Relaxed structures: β-Al0.25In0.5Ga1.25O3/β-Al0.75In0.25GaO3 on β-Al0.75In0.5Ga0.75O3(−201)

Each layer is strained to the substrate's lattice, and an alloy is one ordered cell. In a superlattice, the layers' middles were held while the interfaces relaxed.

A superlattice of the two layers (Al12Ga27In9O72), relaxed in r2SCAN:
120
Lattice="15.0489 0 0 0 3.084 0 5.9793 0 28.2189" pbc="T T T"
Al 10.004 0 0.018
Al 2.242 1.542 0.035
In 5.131 0 0.057
Al 12.666 1.542 0.069
O 13.354 0 0.99
O 10.965 1.542 0.994
O 3.186 0 1.091
O 5.951 1.542 1.197
O 8.558 0 1.27
O 0.827 1.542 1.256
Ga 15.029 0 1.839
Ga 7.658 1.542 1.82
Ga 11.081 1.542 2.851
Ga 3.412 0 2.963
O 10.278 0 3.47
O 2.607 1.542 3.554
O 12.755 1.542 3.561
O 15.355 0 3.709
O 7.527 1.542 3.692
O 5.064 0 3.815
In 8.587 0 4.8
In 13.452 0 4.774
Al 1.23 1.542 4.777
Ga 5.723 1.542 4.799
O 1.86 0 5.724
O 14.61 1.542 5.82
O 6.689 0 5.9
O 9.3 1.542 5.995
O 4.289 1.542 6.097
O 11.808 0 6.154
Ga 3.461 0 6.664
Ga 10.952 1.542 6.709
Ga 14.605 1.542 7.672
Ga 6.914 0 7.767
O 13.749 0 8.224
O 6.101 1.542 8.357
O 16.268 1.542 8.375
O 3.797 0 8.525
O 8.565 0 8.614
O 10.972 1.542 8.554
In 12.071 0 9.574
In 16.954 0 9.599
Al 4.709 1.542 9.556
Ga 9.208 1.542 9.626
O 5.335 0 10.514
O 3.052 1.542 10.606
O 10.172 0 10.679
O 12.767 1.542 10.778
O 15.291 0 10.931
O 7.775 1.542 10.881
Ga 6.939 0 11.427
Ga 14.426 1.542 11.455
Ga 10.401 0 12.53
Ga 3.071 1.542 12.452
O 17.255 0 12.991
O 9.596 1.542 13.128
O 4.728 1.542 13.167
O 7.295 0 13.279
O 14.444 1.542 13.296
O 12.048 0 13.365
In 15.55 0 14.314
Al 8.194 1.542 14.304
In 5.425 0 14.386
Ga 12.695 1.542 14.365
O 8.81 0 15.279
O 13.656 0 15.423
O 6.587 1.542 15.375
O 16.263 1.542 15.499
O 11.257 1.542 15.631
O 3.746 0 15.689
Ga 10.415 0 16.162
Ga 17.918 1.542 16.179
Ga 6.702 1.542 17.23
Ga 13.877 0 17.282
O 5.786 0 17.687
O 13.009 1.542 17.836
O 10.611 0 18.032
O 17.906 1.542 18.018
O 15.545 0 18.082
O 8.305 1.542 18.094
In 4.053 0 18.984
Al 8.979 0 19.026
Al 11.579 1.542 19.002
Al 16.219 1.542 19.013
O 12.248 0 19.963
O 17.154 0 20.02
O 9.931 1.542 19.96
O 4.876 1.542 20.111
O 7.506 0 20.221
O 14.792 1.542 20.194
Ga 13.932 0 20.747
Ga 6.587 1.542 20.701
Ga 10.19 1.542 21.814
Ga 17.383 0 21.884
O 9.328 0 22.348
O 16.522 1.542 22.439
O 14.129 0 22.623
O 6.414 1.542 22.565
O 19.053 0 22.683
O 11.809 1.542 22.688
In 7.578 0 23.617
Al 12.483 0 23.608
Al 15.11 1.542 23.631
Al 19.742 1.542 23.587
O 5.635 0 24.645
O 15.783 0 24.58
O 13.455 1.542 24.58
O 8.411 1.542 24.738
O 11.026 0 24.839
O 18.316 1.542 24.813
Ga 17.464 0 25.392
Ga 10.119 1.542 25.357
Ga 13.69 1.542 26.445
Ga 5.862 0 26.527
O 12.828 0 26.981
O 20.044 1.542 27.068
O 9.953 1.542 27.225
O 7.535 0 27.341
O 17.645 0 27.273
O 15.311 1.542 27.317
